Relaxed structures: amorphous Si44Ti30Nb26 oxide

A learned potential made each cell by melting and quenching, and DFT then relaxed it at 0 K.

A cell of the glass, with its volume free (Nb8O68Si14Ti10), relaxed in r2SCAN+rVV10:
100
Lattice="11.3651 0 0 0 11.3651 0 0 0 11.3651" pbc="T T T"
O 6.263 8.938 0.086
O 9.342 1.826 0.22
Ti 6.326 5.433 0.53
Si 0.164 9.754 0.494
O 2.022 2.917 0.587
O 4.802 6.432 0.619
O 7.291 11.269 0.567
O 2.204 6.736 0.68
Si 10.078 3.108 0.896
O 10.139 10.241 1.178
O 11.024 5.77 1.344
O 7.667 6.382 1.269
Si 6.675 9.953 1.284
O 8.986 4.148 1.454
Ti 0.712 7.183 1.629
O 1.142 9.192 1.679
O 5.599 4.33 1.975
Ti 9.293 5.925 2.008
O 11.11 2.711 2.077
O 10.056 7.847 2.214
O 7.829 9.319 2.217
O 5.404 10.331 2.178
Si 9.431 9.336 2.38
O 4.986 1.478 3.078
O 1.335 7.368 3.342
Nb 5.399 3.253 3.426
O 0.895 10.994 3.436
Ti 1.63 9.139 3.603
O 3.357 9.525 3.725
Ti 0.205 2.87 3.791
O 9.221 5.716 3.806
O 9.769 10.017 3.825
Nb 4.612 11.011 3.79
O 1.842 2.27 4.195
O 7.087 3.342 4.231
O 0.451 4.634 4.31
O 10.419 1.494 4.382
Nb 11.054 11.148 4.747
O 4.436 3.872 4.894
O 5.877 10.672 5.03
O 3.472 0.497 5.06
Si 9.083 6.105 5.346
O 0.77 9.306 5.376
Si 2.263 1.438 5.546
O 9.136 7.691 5.605
Si 7.458 3.836 5.748
Si 0.308 4.779 5.912
O 7.68 5.442 5.856
O 1.009 0.552 6.037
O 8.817 3.108 6.118
O 0.038 3.168 6.29
O 10.289 5.538 6.272
O 6.946 8.747 6.397
O 2.903 2.462 6.664
O 6.273 3.378 6.724
O 1.443 5.48 6.798
Si 8.512 8.579 6.774
O 9.309 10.025 6.808
Nb 4.39 3.612 6.926
Ti 5.923 10.134 6.856
Si 10.035 2.661 7.051
O 9.802 1.064 7.21
Ti 1.02 9.021 7.206
O 4.091 9.944 7.158
O 7.166 0.016 7.411
O 3.938 5.281 7.513
O 2.396 7.91 7.691
Si 8.769 11.291 7.727
O 10.986 8.176 7.913
O 8.481 7.98 8.3
O 1.153 10.433 8.33
O 10.053 3.368 8.491
Nb 2.296 5.857 8.539
O 4.752 2.987 8.733
Ti 3.856 8.969 8.681
O 5.76 9.035 8.728
O 1.503 4.003 8.977
O 8.921 11.104 9.333
O 0.683 6.339 9.398
Ti 11.063 4.503 9.499
O 2.181 1.261 9.555
Nb 10.217 7.568 9.583
O 9.669 5.836 9.707
O 3.485 7.268 9.72
Si 1.833 11.067 9.67
O 6.874 1.674 9.826
Nb 7.076 8.158 9.934
O 3.189 10.148 9.865
Si 5.699 2.765 10.077
O 6.598 6.485 10.095
O 3.233 4.986 10.287
Nb 2.753 2.904 10.424
Ti 8.191 0.793 10.691
O 6.44 4.047 10.699
O 8.843 8.338 10.679
O 0.821 10.882 10.933
O 10.975 3.722 11.041
O 0.011 8.343 11.007
O 4.491 2.335 11.084
Si 3.462 6.392 11.13

A cell of the glass, with its volume free (Nb8O66Si14Ti9), relaxed in r2SCAN+rVV10:
97
Lattice="11.2876 0 0 0 11.2876 0 0 0 11.2876" pbc="T T T"
O 1.025 3.873 0.246
O 9.767 10.241 0.237
Ti 10.718 3.112 0.524
O 7.759 3.549 0.533
Si 2.546 3.699 0.787
Si 8.293 7.261 0.761
O 2.712 2.148 1.26
O 8.211 8.679 1.541
Ti 4.17 8.065 1.689
Si 9.431 9.713 1.734
O 0.077 1.754 1.752
O 9.962 4.034 1.908
O 8.185 6.109 1.893
O 1.566 10.549 1.907
O 2.676 4.661 2.081
O 4.571 9.752 2.124
Nb 8.087 3.916 2.289
O 10.701 8.836 2.25
Nb 1.645 1.082 2.391
O 5.609 7.319 2.522
O 2.494 7.903 2.466
O 9.045 10.953 2.686
Ti 1.103 9.061 2.814
O 8.1 2.16 3.022
O 6.48 4.71 3.053
O 3.594 0.723 3.273
O 6.533 0.075 3.406
Si 8.061 0.613 3.571
Nb 6.941 6.516 3.582
Ti 4.848 10.803 3.584
Si 2.745 4.658 3.689
O 3.715 5.88 4.108
O 1.428 1.534 4.22
O 3.463 3.301 4.219
O 8.281 7.841 4.225
O 1.267 4.892 4.371
O 8.428 5.108 4.442
O 0.901 9.676 4.491
Ti 3.086 1.739 5.032
O 4.064 9.309 4.971
O 8.507 0.526 5.116
O 5.913 6.895 5.129
O 10.593 7 5.326
Nb 3.813 7.281 5.358
O 4.598 0.407 5.528
Si 9.157 7.753 5.59
O 1.991 7.118 5.707
Ti 0.644 5.815 5.808
Si 0.825 10.353 5.958
O 11.02 0.227 6.13
O 8.673 2.884 6.086
Nb 8.467 4.737 6.245
Si 3.817 10.437 6.193
O 2.304 11.016 6.172
O 9.444 9.139 6.422
O 8.287 6.799 6.601
Nb 9.46 1.231 6.659
O 2.832 2.444 6.693
O 6.757 4.921 6.941
O 10.394 4.897 6.911
O 4.309 6.741 6.975
O 0.629 9.208 7.1
O 1.604 4.784 7.168
Ti 6.299 6.793 7.187
O 6.504 8.693 7.205
O 4.16 9.771 7.599
O 10.576 2.428 7.713
Si 10.421 9.14 7.749
Si 2.6 3.621 7.772
O 6.118 11.283 8.082
O 8.56 0.668 8.163
Si 5.722 9.728 8.165
O 3.997 4.08 8.427
Nb 11.188 3.998 8.59
O 10.008 7.885 8.632
O 7.63 2.932 8.819
O 10.389 10.387 8.769
O 5.797 6.809 8.919
O 1.562 3.158 8.968
O 8.599 5.693 9.137
Ti 6.745 1.311 9.17
O 11.272 5.804 9.348
Si 9.89 6.603 9.586
O 5.799 9.254 9.718
O 5.22 2.144 9.783
Si 4.742 3.705 9.834
Ti 7.825 4.224 9.993
Nb 9.476 0.131 10.092
O 6.05 4.604 10.127
O 9.969 3.77 10.152
Si 5.721 7.709 10.251
O 7.666 0.577 10.554
O 10.506 1.459 10.661
O 3.674 4.033 11.007
O 9.62 7.054 11.133
O 7.003 7.25 11.104
O 4.409 7.641 11.222

A cell of the glass, with its volume free (Nb8O68Si14Ti10), relaxed in r2SCAN+rVV10:
100
Lattice="11.0778 0 0 0 11.0778 0 0 0 11.0778" pbc="T T T"
O 8.184 2.266 -0.001
O 5.72 3.893 0.132
O 2.89 7.711 0.737
Si 5.358 2.519 0.872
O 0.293 8.919 0.875
O 9.122 6.472 1.077
Nb 9.841 10.081 1.073
O 3.85 2.627 1.411
O 8.015 0.228 1.475
O 9.993 2.753 1.539
O 3.671 5.229 1.51
Si 3.709 6.82 1.795
O 10.764 0.324 1.895
O 5.278 7.286 1.882
O 6.311 2.304 2.14
Ti 8.135 2.489 2.086
O 7.985 4.314 2.132
O 1.67 3.671 2.24
Nb 0.648 2.038 2.259
Si 3.263 3.866 2.272
O 9.135 8.959 2.338
Si 8.976 5.553 2.408
O 2.099 0.875 2.779
O 10.352 5.031 3.043
O 4.324 9.835 3.012
O 2.99 6.97 3.232
Ti 6.311 7.135 3.339
O 8.18 6.62 3.402
O 7.024 8.917 3.645
O 5.857 5.348 3.728
O 1.603 9.253 3.657
Ti 2.795 10.515 3.688
O 3.797 3.753 3.837
O 8.346 2.009 3.861
O 0.037 2.48 3.92
Ti 1.582 7.409 4.246
O 10.727 7.58 4.18
Nb 9.107 8.381 4.192
O 6.189 0.376 4.281
Ti 5.546 9.786 4.396
Nb 11.047 4.299 4.74
Si 7.195 1.491 4.849
O 1.284 5.53 4.79
O 5.407 7.688 4.908
O 9.609 10.08 4.91
Nb 5.185 4.277 5.031
O 6.194 2.715 5.323
O 3.759 10.406 5.383
O 9.46 5.001 5.464
O 2.341 7.77 5.812
O 8.311 7.777 5.895
O 7.979 0.705 6.088
O 6.793 5.488 6.154
Si 9.424 10.98 6.228
O 0.6 3.244 6.308
O 2.253 1.071 6.413
O 6.18 9.614 6.375
O 10.693 0.809 6.493
Ti 6.421 7.602 6.504
O 4.219 4.817 6.571
Si 8.274 4.913 6.56
Si 3.212 10.891 6.848
Si 0.853 1.776 6.926
O 8.277 3.312 6.889
O 10.937 7.797 7.263
O 4.994 7.194 7.523
O 9.021 10.025 7.514
Nb 1.675 7.907 7.571
O 2.291 9.738 7.554
O 8.766 5.887 7.772
O 4.457 0.128 7.866
Si 4.165 5.841 7.859
Ti 9.148 7.659 7.928
Nb 7.074 10.295 7.918
O 2.622 6.298 8.082
O 7.334 8.334 8.168
Si 8.063 2.614 8.348
O 7.443 1.112 8.53
O 0.98 1.746 8.525
O 9.549 2.503 8.984
O 6.962 3.623 8.951
O 4.889 5.206 9.155
O 1.368 8.125 9.501
O 6.325 10.298 9.644
O 9.401 7.388 9.718
Ti 4.464 0.198 9.79
Si 6.223 4.675 9.913
Si 1.52 1.299 9.97
O 3.136 1.453 9.953
O 7.293 5.829 10.316
O 9.774 4.756 10.411
O 9.041 10.487 10.437
O 1.154 10.858 10.401
O 3.62 9.949 10.538
Si 8.879 6.113 10.599
Ti 9.972 2.998 10.692
Ti 7.58 0.491 10.866
Nb 1.866 9.078 10.932
O 5.616 1.211 10.986
O 0.714 2.275 11.023

A cell of the glass, with its volume free (Nb8O66Si14Ti9), relaxed in r2SCAN+rVV10:
97
Lattice="10.816 0 0 0 10.816 0 0 0 10.816" pbc="T T T"
O 0.313 8.448 0.039
O 3.606 1.843 0.169
O 2.659 9.495 0.158
Si 10.517 1.315 0.289
Ti 6.861 9.482 0.319
O 4.074 4.361 0.376
Si 5.396 5.28 0.377
O 6.637 4.287 0.515
O 0.58 2.599 0.6
O 9.186 4.206 0.647
Si 10.083 5.557 0.612
Nb 3.57 8.095 0.787
O 0.754 5.089 1.047
O 8.745 9.407 1.002
Si 3.741 3.041 1.244
O 6.21 0.055 1.255
Si 7.844 3.868 1.474
O 5.245 6.362 1.594
O 10.101 0.691 1.72
O 9.493 6.584 1.748
Si 0.919 3.636 1.799
O 7.7 2.318 1.864
O 2.234 7.373 1.957
O 4.992 2.662 2.216
O 2.463 3.311 2.17
O 4.687 8.664 2.341
Si 9.293 10.25 2.307
Nb 6.231 1.348 2.685
O 7.761 4.828 2.771
Si 8.56 6.217 3.04
O 10.77 3.472 3.094
O 7.462 7.414 3.206
O 7.955 10.525 3.24
Ti 5.571 7.172 3.339
O 10.334 9.586 3.367
O 2.247 9.708 3.44
O 4.863 0.309 3.618
Nb 1.963 7.084 3.788
O 1.415 5.399 3.91
Ti 4.048 9.612 4.026
O 9.499 5.879 4.309
O 3.733 7.361 4.277
Si 0.856 9.7 4.303
O 6.706 2.061 4.407
O 5.64 5.714 4.542
O 5.826 8.754 4.576
Ti 10.527 4.406 4.685
Ti 7.51 9.413 4.79
O 0.894 8.189 4.952
O 0.844 0.133 5.323
O 9.482 3.152 5.714
O 8.408 8.125 5.706
O 3.571 9.769 5.806
O 7.459 10.77 5.923
Nb 6.599 1.721 6.226
O 3.71 4.095 6.209
O 0.74 4.747 6.165
Nb 5.278 5.185 6.281
O 6.296 3.662 6.641
O 1.928 2.244 6.699
Si 1.091 0.848 6.768
O 5.114 0.924 6.779
Si 8.278 7.08 6.917
O 9.429 6.011 7.04
O 6.759 6.423 7.112
Si 9.593 2.589 7.234
O 10.442 1.213 7.331
Si 2.832 3.402 7.399
O 4.212 6.335 7.457
Nb 3.929 9.869 7.628
O 8.069 1.969 7.69
Ti 0.129 5.273 7.754
O 5.483 8.822 7.805
O 1.845 10.662 7.789
O 1.04 6.85 8.244
O 10.119 3.666 8.306
O 2.118 4.593 8.291
O 8.175 7.888 8.346
O 3.835 2.735 8.48
O 2.834 8.566 8.504
Ti 2.748 6.452 8.595
O 10.288 9.157 8.723
Nb 6.329 7.529 8.981
O 4.211 0.184 9.126
Ti 7.623 1.269 9.416
Nb 1.161 9.501 9.494
Si 4.402 1.716 9.578
O 7.341 10.321 9.575
O 6.012 2.009 9.745
O 5.673 5.931 9.715
O 9.914 6.299 9.995
Ti 9.483 8.136 10.074
O 0.628 0.346 10.195
O 9.123 1.609 10.3
O 3.204 6.72 10.337
O 5.319 8.565 10.447
O 7.551 7.738 10.559

A cell of the glass, with its volume free (Nb8O68Si14Ti10), relaxed in r2SCAN+rVV10:
100
Lattice="11.2917 0 0 0 11.2917 0 0 0 11.2917" pbc="T T T"
O 7.588 3.979 0.03
Nb 3.107 8.003 0.107
Nb 1.758 11.183 0.091
Ti 3.127 2.787 0.276
Si 11.14 8.474 0.286
O 7.069 9.633 0.726
O 4.819 8.306 0.787
O 10.985 5.19 1.04
O 2.475 5.804 1.214
Si 8.115 10.807 1.179
O 8.254 6.205 1.254
O 7.254 0.869 1.55
O 4.389 2.107 1.488
O 1.804 2.837 1.633
Si 5.756 9.337 1.614
O 1.856 0.199 1.929
O 10.965 8.378 1.899
O 2.414 8.54 1.914
O 5.037 10.737 1.973
Ti 9.53 5.241 2.156
Nb 5.658 1.268 2.507
O 8.824 10.338 2.559
Si 1.525 1.643 2.671
O 8.987 3.625 2.774
Ti 2.805 5.697 3.03
O 6.213 8.582 2.989
Ti 1.107 8.479 3.06
O 6.457 2.92 3.208
O 0.062 1.629 3.346
O 3.8 4.216 3.498
O 4.096 6.824 3.612
O 10.129 6.045 3.655
Si 7.707 3.706 3.804
O 2.573 1.854 3.901
O 1.427 6.83 3.876
O 7.598 5.36 4.012
O 1.459 4.387 4.123
O 1.403 9.855 4.191
O 5.303 0.7 4.32
O 8.598 8.162 4.327
Si 2.768 3.372 4.421
Ti 5.392 7.812 4.363
Ti 8.776 10.208 4.484
O 9.326 0.65 4.627
Si 10.763 1.328 4.841
Ti 0.333 5.709 5.068
Nb 8.661 6.577 5.102
O 4.673 9.16 5.247
O 8.036 3.177 5.307
O 0.547 0.499 5.707
O 6.557 7.033 5.679
O 10.799 7.337 5.708
O 10.026 9.752 5.746
O 7.383 10.259 5.704
Si 1.555 10.543 5.661
Ti 4.768 10.941 5.694
O 10.577 2.647 5.763
O 9.88 5.024 5.861
O 3.065 3.295 5.992
O 3.013 11.116 6.031
Si 9.316 3.532 6.237
O 1.231 5.398 6.582
Si 10.923 8.718 6.578
O 1.117 9.361 6.709
O 8.386 6.729 7.243
Si 6.786 7.199 7.312
Si 7.042 10.255 7.317
O 5.663 11.118 7.298
Ti 2.144 4.03 7.369
O 8.867 3.492 7.775
O 6.733 8.731 7.776
O 0.975 2.839 8.125
O 10.407 8.35 8.065
O 5.719 6.385 8.156
O 3.422 4.707 8.366
O 8.178 10.716 8.376
O 10.179 0.972 9.012
O 6.23 3.979 9.001
Nb 9.789 6.911 9.15
Nb 7.901 3.417 9.493
O 11.2 5.866 9.461
Si 8.778 0.356 9.559
Nb 4.815 5.328 9.557
O 7.692 1.586 9.677
Nb 11.279 2.425 9.682
O 8.309 5.834 9.824
O 3.517 6.746 10.095
O 9.898 3.447 10.194
O 1.454 3.796 10.58
O 2.961 1.206 10.651
O 9.845 7.947 10.722
O 2.846 9.684 10.665
O 4.182 4.033 10.823
O 5.98 6.069 10.973
O 0.458 1.235 11.072
O 1.086 7.486 11.117
O 8.94 11.058 11.07
Ti 1.045 5.433 11.229
O 0.271 9.966 11.159
Si 7.478 5.606 11.266

A cell of the glass, with its volume free (Nb10O71Si14Ti9), relaxed in r2SCAN+rVV10:
104
Lattice="11.4023 0 0 0 11.4023 0 0 0 11.4023" pbc="T T T"
Ti 9.591 9.58 0.119
O 9.559 11.358 0.113
O 8.013 8.874 0.611
Nb 2.388 0.847 0.681
O 1.492 7.202 0.668
Nb 6.172 8.263 0.739
O 4.321 7.72 0.882
O 5.926 2.87 1.093
O 6.798 6.596 1.285
Ti 11.101 7.037 1.305
O 9.363 6.403 1.549
Si 2.865 7.274 1.507
O 0.697 1.001 1.648
O 10.58 8.845 1.737
O 2.975 10.761 1.806
O 3.126 5.788 2.128
O 7.865 4.29 2.2
Si 7.998 5.915 2.192
O 6.038 9.438 2.227
O 3.006 2.029 2.369
Si 6.42 3.567 2.444
O 2.505 8.301 2.709
O 5.492 4.817 2.866
O 0.057 6.472 3.006
Si 0.253 0.454 3.083
Si 2.497 9.855 3.055
O 10.095 11.388 3.146
O 0.982 4.028 3.243
O 0.931 10.35 3.332
Si 4.103 5.431 3.363
O 8.414 9.253 3.484
Ti 10.165 9.624 3.521
Si 6.891 9.814 3.57
O 6.421 2.507 3.654
O 7.793 6.419 3.743
O 6.972 0 3.779
Nb 2.31 2.831 3.837
Si 0.206 5.228 4.006
O 4.323 6.811 4.178
O 0.718 1.473 4.254
O 3.445 4.276 4.274
O 3.311 10.004 4.444
O 10.265 4.439 4.544
Si 7.026 1.37 4.611
O 6.144 9.123 4.823
O 8.608 1.817 4.921
O 0.927 5.782 5.332
Si 7.645 5.993 5.289
O 10.558 9.649 5.315
O 7.702 4.363 5.424
Ti 5.143 7.767 5.444
O 2.581 2.262 5.67
Nb 9.25 3.371 5.695
O 6.327 6.552 6.019
O 6.349 1.27 6.056
O 8.914 6.53 6.141
O 1.242 10.88 6.168
O 1.463 8.484 6.286
Ti 3.028 10.037 6.275
Ti 1.264 1.326 6.412
Si 0.146 9.476 6.619
O 3.979 0.066 6.655
O 10.985 2.292 6.652
O 4.099 8.433 6.786
Nb 1.331 6.621 6.994
O 10.636 8.084 7.213
O 5.157 4.2 7.311
O 2.929 5.903 7.25
O 7.917 8.686 7.346
Si 9.096 7.578 7.356
Ti 5.569 0.512 7.547
O 9.167 3.562 7.612
O 0.067 5.632 8.031
O 1.631 1.518 8.188
Si 10.377 2.616 8.186
O 5.415 10.048 8.237
O 0.153 10.1 8.19
O 2.734 9.833 8.265
O 7.391 0.014 8.369
Nb 4.237 4.862 8.581
Ti 7.205 9.635 8.731
O 9.81 1.295 8.898
O 5.162 1.581 8.867
O 9.123 6.903 8.855
O 1.295 7.594 8.896
O 2.619 3.875 8.954
O 4.647 6.786 8.963
Nb 4.252 8.611 8.979
O 0.042 3.276 9.182
Si 1.579 2.715 9.316
Nb 10.947 6.804 9.479
Nb 1.34 9.563 9.603
O 8.673 9.887 9.804
Ti 8.62 0.453 9.942
O 5.13 3.986 10.119
O 6.004 8.774 10.213
O 3.092 8.817 10.381
O 10.987 8.63 10.481
O 7.291 1.503 10.579
Nb 5.53 2.255 10.723
O 1.83 2.194 10.821
O 1.528 10.94 10.832
O 10.94 5.925 11.036
O 4.19 1.093 11.373
